Relaxed structures from a DFT study of the aqueous cleavage of the Y-O bond of YCl2(H2O)-OY(OH)2(H2O) (a cluster model of Y2O3) by HF; 3 further explicit waters

They can include metastable forms and fragments. Learned potentials proposed many of the starting structures.

The reactants' complex (2 Cl, 1 F, 13 H, 8 O and 2 Y atoms, singlet), relaxed in B3LYP-D4 in a continuum of water:
26
pbc="F F F"
O 1.053 -1.752 2.841
Y 0.803 -0.978 0.912
O 2.712 -2.187 0.098
O 2.018 1.052 0.938
O -1.028 0.313 1.194
Y -1.438 2.176 0.035
O 0.542 2.309 -0.82
Cl -2.796 3.977 -1.37
Cl -1.361 3.68 2.195
F -1.536 -1.432 -2.048
O -2.66 0.705 -1.331
O -0.598 -2.639 -0.024
O 0.785 -0.343 -1.438
H 1.219 -2.179 3.686
H 3.417 -2.493 0.691
H 2.089 1.523 1.783
H 1.553 1.677 0.295
H 0.881 3.034 -1.363
H 3.146 -1.946 -0.736
H 0.714 0.645 -1.446
H -3.137 1.064 -2.094
H -2.241 -0.171 -1.63
H -1.275 -3.034 0.545
H -1.075 -2.256 -0.829
H -1.729 -0.059 1.748
H -0.06 -0.687 -1.829

The products' complex (2 Cl, 1 F, 13 H, 8 O and 2 Y atoms, singlet), relaxed in B3LYP-D4 in a continuum of water:
26
pbc="F F F"
O 1.688 3.66 -0.815
Y 0.704 1.847 -0.347
O 0.251 2.174 1.952
O 1.965 0.072 0.523
O -1.447 1.722 -0.655
Y -1.127 -1.779 1.824
O -2.279 -0.536 0.208
Cl -3.012 -3.571 1.437
Cl 0.028 -3.071 3.824
F -1.008 0.098 2.828
O 0.545 -2.097 0.455
O 0.932 0.723 -2.409
O -0.038 -1.717 -2.121
H 1.376 4.469 -1.241
H -0.239 2.974 2.195
H 1.464 -0.815 0.504
H 2.834 -0.093 0.126
H -1.961 0.377 -0.157
H -2.681 -1.006 -0.538
H 0.18 -1.924 -1.165
H -0.251 1.406 2.348
H 1.1 -2.882 0.573
H 1.813 0.69 -2.813
H 0.598 -0.225 -2.375
H -1.837 1.907 -1.521
H 0.402 -2.404 -2.642

An intermediate (2 Cl, 1 F, 13 H, 8 O and 2 Y atoms, singlet), relaxed in B3LYP-D4 in a continuum of water:
26
pbc="F F F"
O 1.53 -2.689 -2.625
Y 1.15 -1.249 -1.161
O 2.233 -0.313 0.688
O 2.085 0.627 -2.259
O -0.739 -0.116 -1.188
Y -0.962 1.917 -0.154
O 0.296 1.098 1.549
Cl -2.909 2.583 -1.874
Cl -1.186 4.186 1.246
F 0.69 2.599 -1.352
O -2.777 0.858 1.055
O 0.074 -2.618 0.427
O -1.12 -1.004 2.178
H 1.878 -3.339 -3.242
H 3.026 0.22 0.529
H 1.597 1.456 -1.982
H 2.11 0.628 -3.228
H 1.528 0.317 1.109
H 0.489 1.693 2.288
H -1.123 -1.222 3.121
H -3.556 0.557 0.562
H -2.414 0.067 1.522
H 0.563 -3.337 0.857
H -1.565 -0.613 -1.283
H -0.513 -0.2 2.065
H -0.385 -2.105 1.153

An intermediate (2 Cl, 1 F, 13 H, 8 O and 2 Y atoms, singlet), relaxed in B3LYP-D4 in a continuum of water:
26
pbc="F F F"
O 1.743 -3.252 -1.526
Y 1.093 -1.404 -0.824
O 2.741 -0.228 -0.042
O 1.017 0.062 -2.683
O -1.131 -0.401 -0.857
Y -0.868 1.899 0.289
O 1.448 1.831 0.852
Cl -3.38 2.204 -0.497
Cl -0.878 4.145 1.647
F -0.033 2.2 -1.679
O -1.191 0.426 1.937
O 0.357 -1.57 1.387
O -2.851 -1.35 0.891
H 2.061 -4.104 -1.837
H 3.513 -0.001 -0.579
H 1.855 0.239 -3.137
H 0.655 0.948 -2.393
H 2.011 1.051 0.508
H 1.651 1.909 1.796
H -2.384 -0.676 1.464
H -3.735 -0.986 0.735
H -1.179 0.721 2.858
H 1.037 -1.706 2.064
H -1.489 -0.307 -1.756
H -1.842 -0.868 -0.314
H -0.22 -0.782 1.695
